Relaxed structures from a DFT study of these cases:
- a single Ir adatom on bare TiN(111), ending in Ti
- a 2-atom Ir cluster on bare TiN(111), ending in Ti
- a 3-atom Ir cluster on bare TiN(111), ending in Ti
- a 4-atom Ir cluster on bare TiN(111), ending in Ti
- a 5-atom Ir cluster on bare TiN(111), ending in Ti
- a 6-atom Ir cluster on bare TiN(111), ending in Ti

They can include metastable forms and reference structures, such as a clean host or a free molecule. Learned potentials proposed many of the starting structures, and made any amorphous part.

A slab (IrN36O12Ti48, net moment 2.6 μB), relaxed in PBEsol with the first 48 atoms held:
97
Lattice="10.3475 0 0 -5.1737 8.9612 0 0 0 26.7" pbc="T T F"
O 1.725 0 2
O 6.898 0 2
O -0.862 1.494 2
O 4.311 1.494 2
O 1.725 2.987 2
O 6.898 2.987 2
O -0.862 4.481 2
O 4.311 4.481 2
O -3.449 5.974 2
O 1.725 5.974 2
O -0.862 7.468 2
O 4.311 7.468 2
Ti 3.449 0 2.95
Ti 8.623 0 2.95
Ti 0.862 1.494 2.95
Ti 6.036 1.494 2.95
Ti -1.725 2.987 2.95
Ti 3.449 2.987 2.95
Ti 0.862 4.481 2.95
Ti 6.036 4.481 2.95
Ti -1.725 5.974 2.95
Ti 3.449 5.974 2.95
Ti -4.312 7.468 2.95
Ti 0.862 7.468 2.95
N 0 0 4.17
N 5.174 0 4.17
N 2.587 1.494 4.17
N 7.761 1.494 4.17
N 0 2.987 4.17
N 5.174 2.987 4.17
N -2.587 4.481 4.17
N 2.587 4.481 4.17
N 0 5.974 4.17
N 5.174 5.974 4.17
N -2.587 7.468 4.17
N 2.587 7.468 4.17
Ti 1.725 0 5.389
Ti 6.898 0 5.389
Ti -0.862 1.494 5.389
Ti 4.311 1.494 5.389
Ti 1.725 2.987 5.389
Ti 6.898 2.987 5.389
Ti -0.862 4.481 5.389
Ti 4.311 4.481 5.389
Ti -3.449 5.974 5.389
Ti 1.725 5.974 5.389
Ti -0.862 7.468 5.389
Ti 4.311 7.468 5.389
N 3.443 0.001 6.613
N 8.626 0.006 6.605
N 0.866 1.498 6.613
N 6.038 1.49 6.611
N -1.723 2.993 6.613
N 3.451 2.982 6.613
N 0.865 4.484 6.611
N 6.039 4.476 6.613
N -1.73 5.973 6.613
N 3.453 5.968 6.605
N 0.855 7.467 6.605
N 6.031 7.468 6.611
Ti 0.002 0.013 7.839
Ti 7.771 1.502 7.839
Ti 0.008 3.001 7.838
Ti 5.182 2.973 7.838
Ti 2.597 4.472 7.839
Ti -0.013 5.978 7.839
Ti 5.176 5.961 7.839
Ti -2.603 7.468 7.838
Ti 2.587 7.467 7.804
Ti -0.012 8.956 7.839
Ti 2.587 1.493 7.85
Ti -2.587 4.48 7.85
N 6.895 0.006 9.032
N 1.721 5.968 9.032
N 4.318 7.468 9.032
N -0.857 1.503 9.066
N 4.314 1.492 9.071
N 1.725 2.99 9.071
N 6.898 2.984 9.071
N -0.86 4.482 9.071
N 4.317 4.471 9.066
N 6.896 5.975 9.071
N -0.874 7.468 9.066
N -3.452 8.96 9.071
Ti 0.851 1.49 10.141
Ti 3.452 2.999 10.142
Ti 8.625 2.975 10.141
Ti 6.025 4.485 10.141
Ti -1.715 5.982 10.142
Ti -1.715 8.953 10.141
Ti 6.038 1.49 10.152
Ti 0.865 4.485 10.153
Ti 3.409 6.045 10.186
Ti 0.943 7.468 10.186
Ti 6.032 7.468 10.152
Ti 3.409 8.891 10.186
Ir 2.587 7.468 11.95

A slab (IrN36O12Ti48, net moment 6 μB), relaxed in r2SCAN+rVV10 with the first 48 atoms held:
97
Lattice="10.3475 0 0 -5.1737 8.9612 0 0 0 26.7" pbc="T T F"
O 1.725 0 2
O 6.898 0 2
O -0.862 1.494 2
O 4.311 1.494 2
O 1.725 2.987 2
O 6.898 2.987 2
O -0.862 4.481 2
O 4.311 4.481 2
O -3.449 5.974 2
O 1.725 5.974 2
O -0.862 7.468 2
O 4.311 7.468 2
Ti 3.449 0 2.95
Ti 8.623 0 2.95
Ti 0.862 1.494 2.95
Ti 6.036 1.494 2.95
Ti -1.725 2.987 2.95
Ti 3.449 2.987 2.95
Ti 0.862 4.481 2.95
Ti 6.036 4.481 2.95
Ti -1.725 5.974 2.95
Ti 3.449 5.974 2.95
Ti -4.312 7.468 2.95
Ti 0.862 7.468 2.95
N 0 0 4.17
N 5.174 0 4.17
N 2.587 1.494 4.17
N 7.761 1.494 4.17
N 0 2.987 4.17
N 5.174 2.987 4.17
N -2.587 4.481 4.17
N 2.587 4.481 4.17
N 0 5.974 4.17
N 5.174 5.974 4.17
N -2.587 7.468 4.17
N 2.587 7.468 4.17
Ti 1.725 0 5.389
Ti 6.898 0 5.389
Ti -0.862 1.494 5.389
Ti 4.311 1.494 5.389
Ti 1.725 2.987 5.389
Ti 6.898 2.987 5.389
Ti -0.862 4.481 5.389
Ti 4.311 4.481 5.389
Ti -3.449 5.974 5.389
Ti 1.725 5.974 5.389
Ti -0.862 7.468 5.389
Ti 4.311 7.468 5.389
N 3.445 0.002 6.628
N 8.625 0.004 6.619
N 0.866 1.496 6.628
N 6.039 1.489 6.627
N -1.724 2.992 6.628
N 3.449 2.983 6.628
N 0.865 4.485 6.627
N 6.04 4.478 6.628
N -1.729 5.972 6.628
N 3.451 5.971 6.619
N 0.858 7.468 6.619
N 6.031 7.468 6.627
Ti 2.587 7.468 7.837
Ti 0.001 0.011 7.863
Ti 2.587 1.494 7.879
Ti 7.77 1.5 7.863
Ti 0.007 2.999 7.857
Ti 5.181 2.975 7.857
Ti -2.587 4.481 7.878
Ti 2.596 4.474 7.863
Ti -0.01 5.979 7.863
Ti 5.175 5.963 7.863
Ti -2.601 7.468 7.857
Ti -0.01 8.957 7.863
N 6.896 0.003 9.066
N -0.855 1.506 9.078
N 4.313 1.497 9.088
N 1.721 2.987 9.088
N 6.895 2.987 9.088
N -0.861 4.478 9.088
N 4.319 4.469 9.078
N -3.447 5.977 9.088
N 1.723 5.971 9.066
N -0.876 7.468 9.078
N 4.315 7.468 9.066
N -3.448 8.958 9.088
Ti 0.845 1.484 10.205
Ti 6.037 1.492 10.206
Ti 3.45 3.007 10.205
Ti 8.624 2.968 10.205
Ti 0.864 4.483 10.206
Ti 6.019 4.49 10.205
Ti -1.708 5.985 10.205
Ti 3.417 6.03 10.245
Ti 0.927 7.468 10.245
Ti 6.034 7.468 10.206
Ti 3.417 8.905 10.245
Ti -1.708 8.951 10.205
Ir 2.587 7.467 11.992

A slab (IrN36O12Ti48, net moment 4.1 μB), relaxed in RPBE with the first 48 atoms held:
97
Lattice="10.3475 0 0 -5.1737 8.9612 0 0 0 26.7" pbc="T T F"
O 1.725 0 2
O 6.898 0 2
O -0.862 1.494 2
O 4.311 1.494 2
O 1.725 2.987 2
O 6.898 2.987 2
O -0.862 4.481 2
O 4.311 4.481 2
O -3.449 5.974 2
O 1.725 5.974 2
O -0.862 7.468 2
O 4.311 7.468 2
Ti 3.449 0 2.95
Ti 8.623 0 2.95
Ti 0.862 1.494 2.95
Ti 6.036 1.494 2.95
Ti -1.725 2.987 2.95
Ti 3.449 2.987 2.95
Ti 0.862 4.481 2.95
Ti 6.036 4.481 2.95
Ti -1.725 5.974 2.95
Ti 3.449 5.974 2.95
Ti -4.312 7.468 2.95
Ti 0.862 7.468 2.95
N 0 0 4.17
N 5.174 0 4.17
N 2.587 1.494 4.17
N 7.761 1.494 4.17
N 0 2.987 4.17
N 5.174 2.987 4.17
N -2.587 4.481 4.17
N 2.587 4.481 4.17
N 0 5.974 4.17
N 5.174 5.974 4.17
N -2.587 7.468 4.17
N 2.587 7.468 4.17
Ti 1.725 0 5.389
Ti 6.898 0 5.389
Ti -0.862 1.494 5.389
Ti 4.311 1.494 5.389
Ti 1.725 2.987 5.389
Ti 6.898 2.987 5.389
Ti -0.862 4.481 5.389
Ti 4.311 4.481 5.389
Ti -3.449 5.974 5.389
Ti 1.725 5.974 5.389
Ti -0.862 7.468 5.389
Ti 4.311 7.468 5.389
N 3.446 0.002 6.661
N 8.625 0.004 6.654
N 0.865 1.496 6.661
N 6.038 1.49 6.66
N -1.724 2.991 6.661
N 3.45 2.984 6.661
N 0.864 4.484 6.66
N 6.039 4.478 6.661
N -1.728 5.973 6.661
N 3.452 5.97 6.654
N 0.858 7.468 6.654
N 6.032 7.468 6.66
Ti 0.001 0.012 7.919
Ti 2.587 1.494 7.93
Ti 7.77 1.5 7.919
Ti 0.007 3 7.915
Ti 5.181 2.975 7.915
Ti -2.587 4.481 7.93
Ti 2.596 4.474 7.92
Ti -0.011 5.979 7.92
Ti 5.175 5.963 7.919
Ti -2.601 7.468 7.915
Ti 2.587 7.468 7.893
Ti -0.011 8.956 7.92
N 6.895 0.006 9.143
N 1.721 5.969 9.144
N 4.318 7.468 9.143
N -0.856 1.505 9.165
N 4.313 1.494 9.169
N 1.723 2.988 9.168
N 6.897 2.987 9.168
N -0.861 4.48 9.168
N 4.318 4.47 9.165
N -3.449 5.976 9.168
N -0.875 7.468 9.165
N -3.449 8.96 9.168
Ti 0.85 1.488 10.294
Ti 6.035 1.496 10.301
Ti 3.45 3.001 10.294
Ti 8.624 2.974 10.294
Ti 0.861 4.479 10.302
Ti 6.024 4.486 10.294
Ti -1.714 5.982 10.294
Ti 3.414 6.036 10.341
Ti -4.31 7.468 10.301
Ti 0.933 7.468 10.341
Ti 3.414 8.9 10.341
Ti -1.714 8.954 10.294
Ir 2.588 7.468 12.146

A slab (Ir2N36O12Ti48), relaxed in PBEsol with the first 48 atoms held:
98
Lattice="10.3475 0 0 -5.1737 8.9612 0 0 0 26.7" pbc="T T F"
O 1.725 0 2
O 6.898 0 2
O -0.862 1.494 2
O 4.311 1.494 2
O 1.725 2.987 2
O 6.898 2.987 2
O -0.862 4.481 2
O 4.311 4.481 2
O -3.449 5.974 2
O 1.725 5.974 2
O -0.862 7.468 2
O 4.311 7.468 2
Ti 3.449 0 2.95
Ti 8.623 0 2.95
Ti 0.862 1.494 2.95
Ti 6.036 1.494 2.95
Ti -1.725 2.987 2.95
Ti 3.449 2.987 2.95
Ti 0.862 4.481 2.95
Ti 6.036 4.481 2.95
Ti -1.725 5.974 2.95
Ti 3.449 5.974 2.95
Ti -4.312 7.468 2.95
Ti 0.862 7.468 2.95
N 0 0 4.17
N 5.174 0 4.17
N 2.587 1.494 4.17
N 7.761 1.494 4.17
N 0 2.987 4.17
N 5.174 2.987 4.17
N -2.587 4.481 4.17
N 2.587 4.481 4.17
N 0 5.974 4.17
N 5.174 5.974 4.17
N -2.587 7.468 4.17
N 2.587 7.468 4.17
Ti 1.725 0 5.389
Ti 6.898 0 5.389
Ti -0.862 1.494 5.389
Ti 4.311 1.494 5.389
Ti 1.725 2.987 5.389
Ti 6.898 2.987 5.389
Ti -0.862 4.481 5.389
Ti 4.311 4.481 5.389
Ti -3.449 5.974 5.389
Ti 1.725 5.974 5.389
Ti -0.862 7.468 5.389
Ti 4.311 7.468 5.389
N 3.456 0.01 6.609
N 0.871 1.494 6.613
N 6.042 1.493 6.615
N -1.719 2.978 6.613
N 3.453 2.998 6.614
N 0.86 4.475 6.615
N 6.041 4.476 6.606
N -1.723 5.968 6.606
N 3.437 5.973 6.609
N -4.315 7.475 6.598
N 0.851 7.469 6.613
N 3.444 8.954 6.613
Ti -0.004 0.007 7.828
Ti 5.178 0.016 7.848
Ti 2.609 1.507 7.848
Ti 7.768 1.475 7.845
Ti 0.013 2.972 7.845
Ti 5.193 2.988 7.839
Ti -2.575 4.46 7.836
Ti 2.571 4.485 7.849
Ti -0.01 5.957 7.839
Ti 5.16 5.979 7.804
Ti -2.584 7.483 7.805
Ti 2.564 7.456 7.847
N 1.727 0.015 9.041
N 4.306 4.48 9.036
N -3.447 5.97 8.999
N -0.859 7.472 9.036
N 4.297 7.473 9.04
N -0.858 1.486 9.076
N 4.321 1.509 9.078
N 1.729 2.986 9.08
N 6.909 2.975 9.073
N -0.856 4.465 9.073
N 1.706 5.974 9.078
N 1.724 8.957 9.079
Ti 0.871 1.479 10.149
Ti 6.031 1.5 10.142
Ti -1.727 2.992 10.132
Ti 0.86 4.489 10.143
Ti 3.458 8.947 10.149
Ti 3.454 2.994 10.155
Ti 5.995 4.547 10.187
Ti -1.761 6.043 10.186
Ti 3.525 5.975 10.199
Ti -4.277 7.408 10.176
Ti 0.855 7.468 10.154
Ti -1.762 8.896 10.2
Ir 5.235 5.944 11.951
Ir -2.591 7.399 11.951

A slab (Ir2N36O12Ti48, net moment 4.7 μB), relaxed in r2SCAN+rVV10 with the first 48 atoms held:
98
Lattice="10.3475 0 0 -5.1737 8.9612 0 0 0 26.7" pbc="T T F"
O 1.725 0 2
O 6.898 0 2
O -0.862 1.494 2
O 4.311 1.494 2
O 1.725 2.987 2
O 6.898 2.987 2
O -0.862 4.481 2
O 4.311 4.481 2
O -3.449 5.974 2
O 1.725 5.974 2
O -0.862 7.468 2
O 4.311 7.468 2
Ti 3.449 0 2.95
Ti 8.623 0 2.95
Ti 0.862 1.494 2.95
Ti 6.036 1.494 2.95
Ti -1.725 2.987 2.95
Ti 3.449 2.987 2.95
Ti 0.862 4.481 2.95
Ti 6.036 4.481 2.95
Ti -1.725 5.974 2.95
Ti 3.449 5.974 2.95
Ti -4.312 7.468 2.95
Ti 0.862 7.468 2.95
N 0 0 4.17
N 5.174 0 4.17
N 2.587 1.494 4.17
N 7.761 1.494 4.17
N 0 2.987 4.17
N 5.174 2.987 4.17
N -2.587 4.481 4.17
N 2.587 4.481 4.17
N 0 5.974 4.17
N 5.174 5.974 4.17
N -2.587 7.468 4.17
N 2.587 7.468 4.17
Ti 1.725 0 5.389
Ti 6.898 0 5.389
Ti -0.862 1.494 5.389
Ti 4.311 1.494 5.389
Ti 1.725 2.987 5.389
Ti 6.898 2.987 5.389
Ti -0.862 4.481 5.389
Ti 4.311 4.481 5.389
Ti -3.449 5.974 5.389
Ti 1.725 5.974 5.389
Ti -0.862 7.468 5.389
Ti 4.311 7.468 5.389
N 3.455 0.008 6.622
N 0.871 1.495 6.626
N 6.041 1.493 6.63
N -1.72 2.979 6.628
N 3.454 2.997 6.627
N 0.861 4.476 6.63
N 6.04 4.48 6.62
N -1.726 5.971 6.62
N 3.44 5.973 6.622
N -4.314 7.473 6.613
N 0.851 7.468 6.627
N 3.444 8.954 6.626
Ti -0.003 0.006 7.845
Ti 5.159 5.983 7.835
Ti -2.587 7.485 7.835
Ti 5.178 0.013 7.871
Ti 2.607 1.506 7.866
Ti 7.769 1.479 7.871
Ti 0.009 2.973 7.871
Ti 5.195 2.99 7.862
Ti -2.575 4.461 7.852
Ti 2.574 4.484 7.871
Ti -0.013 5.958 7.862
Ti 2.567 7.457 7.866
N -3.45 5.976 9.039
N 1.732 0.009 9.069
N -0.861 1.491 9.096
N 4.318 1.513 9.084
N 1.727 2.985 9.095
N 6.907 2.97 9.081
N -0.852 4.465 9.081
N 4.31 4.482 9.065
N 1.705 5.979 9.084
N -0.863 7.47 9.066
N 4.3 7.466 9.069
N 1.725 8.958 9.095
Ti 0.872 1.472 10.201
Ti 6.018 1.497 10.205
Ti -1.737 3.009 10.193
Ti 3.456 2.989 10.217
Ti 0.868 4.498 10.205
Ti 6.007 4.533 10.243
Ti -1.755 6.025 10.243
Ti 0.858 7.463 10.217
Ti 3.463 8.942 10.201
Ti 3.503 5.972 10.256
Ti -4.286 7.423 10.265
Ti -1.749 8.913 10.256
Ir 5.198 5.932 11.995
Ir -2.562 7.425 11.995

A slab (Ir2N36O12Ti48, net moment 2.5 μB), relaxed in RPBE with the first 48 atoms held:
98
Lattice="10.3475 0 0 -5.1737 8.9612 0 0 0 26.7" pbc="T T F"
O 1.725 0 2
O 6.898 0 2
O -0.862 1.494 2
O 4.311 1.494 2
O 1.725 2.987 2
O 6.898 2.987 2
O -0.862 4.481 2
O 4.311 4.481 2
O -3.449 5.974 2
O 1.725 5.974 2
O -0.862 7.468 2
O 4.311 7.468 2
Ti 3.449 0 2.95
Ti 8.623 0 2.95
Ti 0.862 1.494 2.95
Ti 6.036 1.494 2.95
Ti -1.725 2.987 2.95
Ti 3.449 2.987 2.95
Ti 0.862 4.481 2.95
Ti 6.036 4.481 2.95
Ti -1.725 5.974 2.95
Ti 3.449 5.974 2.95
Ti -4.312 7.468 2.95
Ti 0.862 7.468 2.95
N 0 0 4.17
N 5.174 0 4.17
N 2.587 1.494 4.17
N 7.761 1.494 4.17
N 0 2.987 4.17
N 5.174 2.987 4.17
N -2.587 4.481 4.17
N 2.587 4.481 4.17
N 0 5.974 4.17
N 5.174 5.974 4.17
N -2.587 7.468 4.17
N 2.587 7.468 4.17
Ti 1.725 0 5.389
Ti 6.898 0 5.389
Ti -0.862 1.494 5.389
Ti 4.311 1.494 5.389
Ti 1.725 2.987 5.389
Ti 6.898 2.987 5.389
Ti -0.862 4.481 5.389
Ti 4.311 4.481 5.389
Ti -3.449 5.974 5.389
Ti 1.725 5.974 5.389
Ti -0.862 7.468 5.389
Ti 4.311 7.468 5.389
N -4.314 7.473 6.649
N 3.454 0.007 6.656
N 0.869 1.493 6.66
N 6.041 1.493 6.662
N -1.72 2.98 6.661
N 3.453 2.996 6.66
N 0.86 4.476 6.662
N 6.04 4.479 6.653
N -1.725 5.97 6.653
N 3.441 5.973 6.656
N 0.853 7.469 6.66
N 3.446 8.955 6.66
Ti -0.002 0.004 7.907
Ti 5.18 0.013 7.924
Ti 2.606 1.507 7.923
Ti 7.769 1.477 7.925
Ti 0.01 2.971 7.925
Ti 5.193 2.99 7.917
Ti -2.576 4.462 7.914
Ti 2.572 4.482 7.924
Ti -0.012 5.959 7.917
Ti 5.161 5.982 7.894
Ti -2.587 7.483 7.894
Ti 2.566 7.458 7.923
N 4.307 4.479 9.142
N -3.448 5.973 9.118
N -0.859 7.471 9.142
N 1.727 0.011 9.152
N -0.858 1.487 9.175
N 4.322 1.513 9.167
N 1.727 2.985 9.175
N 6.908 2.973 9.167
N -0.855 4.465 9.167
N 1.702 5.975 9.167
N 4.3 7.471 9.151
N 1.726 8.958 9.175
Ti 0.87 1.478 10.298
Ti 6.028 1.5 10.291
Ti -1.729 2.995 10.285
Ti 3.451 2.991 10.306
Ti 0.862 4.491 10.292
Ti 5.999 4.534 10.339
Ti -1.752 6.033 10.339
Ti 3.501 5.97 10.343
Ti 0.858 7.469 10.306
Ti -1.747 8.914 10.344
Ti 3.459 8.947 10.298
Ti -4.278 7.409 10.363
Ir 5.176 5.913 12.145
Ir -2.536 7.433 12.146

A slab (Ir3N36O12Ti48), relaxed in PBEsol with the first 48 atoms held:
99
Lattice="10.3475 0 0 -5.1737 8.9612 0 0 0 26.7" pbc="T T F"
O 1.725 0 2
O 6.898 0 2
O -0.862 1.494 2
O 4.311 1.494 2
O 1.725 2.987 2
O 6.898 2.987 2
O -0.862 4.481 2
O 4.311 4.481 2
O -3.449 5.974 2
O 1.725 5.974 2
O -0.862 7.468 2
O 4.311 7.468 2
Ti 3.449 0 2.95
Ti 8.623 0 2.95
Ti 0.862 1.494 2.95
Ti 6.036 1.494 2.95
Ti -1.725 2.987 2.95
Ti 3.449 2.987 2.95
Ti 0.862 4.481 2.95
Ti 6.036 4.481 2.95
Ti -1.725 5.974 2.95
Ti 3.449 5.974 2.95
Ti -4.312 7.468 2.95
Ti 0.862 7.468 2.95
N 0 0 4.17
N 5.174 0 4.17
N 2.587 1.494 4.17
N 7.761 1.494 4.17
N 0 2.987 4.17
N 5.174 2.987 4.17
N -2.587 4.481 4.17
N 2.587 4.481 4.17
N 0 5.974 4.17
N 5.174 5.974 4.17
N -2.587 7.468 4.17
N 2.587 7.468 4.17
Ti 1.725 0 5.389
Ti 6.898 0 5.389
Ti -0.862 1.494 5.389
Ti 4.311 1.494 5.389
Ti 1.725 2.987 5.389
Ti 6.898 2.987 5.389
Ti -0.862 4.481 5.389
Ti 4.311 4.481 5.389
Ti -3.449 5.974 5.389
Ti 1.725 5.974 5.389
Ti -0.862 7.468 5.389
Ti 4.311 7.468 5.389
N 3.453 0.013 6.612
N 0.874 1.493 6.608
N 6.036 1.505 6.617
N -1.716 2.972 6.608
N 3.45 2.996 6.615
N 0.863 4.48 6.613
N 6.037 4.478 6.606
N -1.713 5.97 6.599
N 3.441 5.984 6.611
N 0.854 7.478 6.614
N 6.036 7.459 6.597
N 3.44 8.96 6.61
Ti 2.603 1.514 7.846
Ti 7.756 1.476 7.845
Ti 0.016 2.976 7.839
Ti 5.168 3.005 7.849
Ti -2.565 4.461 7.814
Ti 2.577 4.497 7.844
Ti 0.012 5.975 7.831
Ti 5.159 5.96 7.816
Ti -2.568 7.466 7.801
Ti 5.165 8.945 7.803
Ti 5.163 0.03 7.855
Ti 2.562 7.484 7.853
N 1.734 0.005 9.012
N 9.489 1.483 9.039
N -0.846 4.466 9.044
N 6.899 5.964 9
N -0.85 7.483 9.046
N 4.292 7.464 9.042
N 6.882 0.006 9.089
N 4.318 1.508 9.092
N 1.733 3.002 9.075
N 6.905 2.983 9.051
N 4.299 4.488 9.076
N 1.721 5.979 9.08
Ti 3.45 2.991 10.135
Ti 0.852 4.478 10.146
Ti 3.464 5.984 10.137
Ti 0.852 7.471 10.148
Ti 8.709 0.015 10.205
Ti 0.821 1.441 10.182
Ti 6.051 1.5 10.16
Ti -1.753 3.044 10.222
Ti 6.122 4.495 10.19
Ti -1.785 5.971 10.17
Ti -4.286 7.521 10.164
Ti -1.767 8.884 10.232
Ir -2.607 4.556 11.95
Ir 0.111 0.04 11.952
Ir -2.696 7.434 11.97

A slab (Ir3N36O12Ti48), relaxed in PBEsol with the first 48 atoms held:
99
Lattice="10.3475 0 0 -5.1737 8.9612 0 0 0 26.7" pbc="T T F"
O 1.725 0 2
O 6.898 0 2
O -0.862 1.494 2
O 4.311 1.494 2
O 1.725 2.987 2
O 6.898 2.987 2
O -0.862 4.481 2
O 4.311 4.481 2
O -3.449 5.974 2
O 1.725 5.974 2
O -0.862 7.468 2
O 4.311 7.468 2
Ti 3.449 0 2.95
Ti 8.623 0 2.95
Ti 0.862 1.494 2.95
Ti 6.036 1.494 2.95
Ti -1.725 2.987 2.95
Ti 3.449 2.987 2.95
Ti 0.862 4.481 2.95
Ti 6.036 4.481 2.95
Ti -1.725 5.974 2.95
Ti 3.449 5.974 2.95
Ti -4.312 7.468 2.95
Ti 0.862 7.468 2.95
N 0 0 4.17
N 5.174 0 4.17
N 2.587 1.494 4.17
N 7.761 1.494 4.17
N 0 2.987 4.17
N 5.174 2.987 4.17
N -2.587 4.481 4.17
N 2.587 4.481 4.17
N 0 5.974 4.17
N 5.174 5.974 4.17
N -2.587 7.468 4.17
N 2.587 7.468 4.17
Ti 1.725 0 5.389
Ti 6.898 0 5.389
Ti -0.862 1.494 5.389
Ti 4.311 1.494 5.389
Ti 1.725 2.987 5.389
Ti 6.898 2.987 5.389
Ti -0.862 4.481 5.389
Ti 4.311 4.481 5.389
Ti -3.449 5.974 5.389
Ti 1.725 5.974 5.389
Ti -0.862 7.468 5.389
Ti 4.311 7.468 5.389
N 3.451 0.011 6.598
N 0.861 1.496 6.608
N 6.045 1.497 6.613
N -1.717 2.984 6.617
N 3.461 2.995 6.612
N 0.862 4.473 6.617
N 6.045 4.48 6.61
N -1.721 5.967 6.61
N 3.441 5.968 6.613
N 0.858 7.46 6.61
N 6.025 7.472 6.597
N 3.436 8.955 6.613
Ti 5.178 0.015 7.815
Ti 10.332 0.007 7.825
Ti 2.588 1.51 7.825
Ti 7.767 1.492 7.849
Ti 5.209 2.985 7.847
Ti -2.565 4.471 7.843
Ti 2.585 4.474 7.849
Ti -0.003 5.95 7.843
Ti 5.158 5.978 7.815
Ti 2.57 7.436 7.847
Ti -2.597 7.484 7.788
Ti 0.009 2.972 7.851
N 1.714 0.019 9.027
N 4.316 1.512 9.048
N 4.31 4.476 9.047
N -3.446 5.974 9.009
N -0.864 7.465 9.009
N 4.293 7.473 9.048
N 1.729 8.96 9.047
N 9.483 1.487 9.08
N 1.731 2.986 9.08
N 6.915 2.976 9.085
N -0.857 4.471 9.087
N 1.725 5.953 9.084
Ti 0.871 1.479 10.138
Ti 8.609 2.99 10.138
Ti 0.866 4.494 10.138
Ti 5.987 1.413 10.217
Ti 3.455 2.99 10.155
Ti 6.005 4.534 10.184
Ti 3.542 5.976 10.216
Ti -1.773 6.058 10.226
Ti -4.283 7.435 10.16
Ti 0.832 7.52 10.183
Ti -1.71 8.92 10.161
Ti 3.445 8.958 10.155
Ir 5.381 5.965 11.96
Ir -2.583 7.458 11.979
Ir -0.098 8.774 11.96

A slab (Ir3N36O12Ti48, net moment 3.1 μB), relaxed in r2SCAN+rVV10 with the first 48 atoms held:
99
Lattice="10.3475 0 0 -5.1737 8.9612 0 0 0 26.7" pbc="T T F"
O 1.725 0 2
O 6.898 0 2
O -0.862 1.494 2
O 4.311 1.494 2
O 1.725 2.987 2
O 6.898 2.987 2
O -0.862 4.481 2
O 4.311 4.481 2
O -3.449 5.974 2
O 1.725 5.974 2
O -0.862 7.468 2
O 4.311 7.468 2
Ti 3.449 0 2.95
Ti 8.623 0 2.95
Ti 0.862 1.494 2.95
Ti 6.036 1.494 2.95
Ti -1.725 2.987 2.95
Ti 3.449 2.987 2.95
Ti 0.862 4.481 2.95
Ti 6.036 4.481 2.95
Ti -1.725 5.974 2.95
Ti 3.449 5.974 2.95
Ti -4.312 7.468 2.95
Ti 0.862 7.468 2.95
N 0 0 4.17
N 5.174 0 4.17
N 2.587 1.494 4.17
N 7.761 1.494 4.17
N 0 2.987 4.17
N 5.174 2.987 4.17
N -2.587 4.481 4.17
N 2.587 4.481 4.17
N 0 5.974 4.17
N 5.174 5.974 4.17
N -2.587 7.468 4.17
N 2.587 7.468 4.17
Ti 1.725 0 5.389
Ti 6.898 0 5.389
Ti -0.862 1.494 5.389
Ti 4.311 1.494 5.389
Ti 1.725 2.987 5.389
Ti 6.898 2.987 5.389
Ti -0.862 4.481 5.389
Ti 4.311 4.481 5.389
Ti -3.449 5.974 5.389
Ti 1.725 5.974 5.389
Ti -0.862 7.468 5.389
Ti 4.311 7.468 5.389
N 3.45 0.008 6.61
N 0.861 1.496 6.621
N 6.042 1.497 6.624
N -1.719 2.984 6.63
N 3.46 2.993 6.626
N 0.862 4.474 6.63
N 6.045 4.482 6.623
N -1.723 5.972 6.623
N 3.443 5.97 6.624
N 0.857 7.461 6.623
N 6.028 7.471 6.61
N 3.439 8.954 6.626
Ti 5.176 0.015 7.841
Ti 10.336 0.005 7.847
Ti 2.588 1.506 7.848
Ti 5.159 5.979 7.841
Ti -2.597 7.486 7.819
Ti 7.765 1.491 7.869
Ti 0.009 2.972 7.872
Ti 5.208 2.985 7.866
Ti -2.565 4.476 7.864
Ti 2.586 4.476 7.869
Ti -0.006 5.953 7.864
Ti 2.572 7.437 7.866
N -3.448 5.977 9.043
N -0.865 7.468 9.044
N 1.718 0.012 9.056
N 6.899 0 9.072
N 4.319 1.511 9.075
N 9.482 1.49 9.096
N 1.73 2.989 9.096
N 6.915 2.977 9.085
N -0.854 4.467 9.093
N 4.311 4.48 9.072
N 1.724 5.955 9.085
N 4.293 7.47 9.075
Ti 0.874 1.474 10.201
Ti 3.453 2.988 10.209
Ti 8.6 2.996 10.189
Ti 0.866 4.505 10.19
Ti 6.011 4.515 10.238
Ti -4.293 7.444 10.227
Ti 0.845 7.507 10.239
Ti -1.713 8.934 10.226
Ti 3.447 8.959 10.209
Ti 5.998 1.433 10.268
Ti -1.763 6.042 10.288
Ti 3.52 5.977 10.268
Ir 5.357 5.948 12
Ir -2.583 7.459 12.027
Ir -0.071 8.79 12
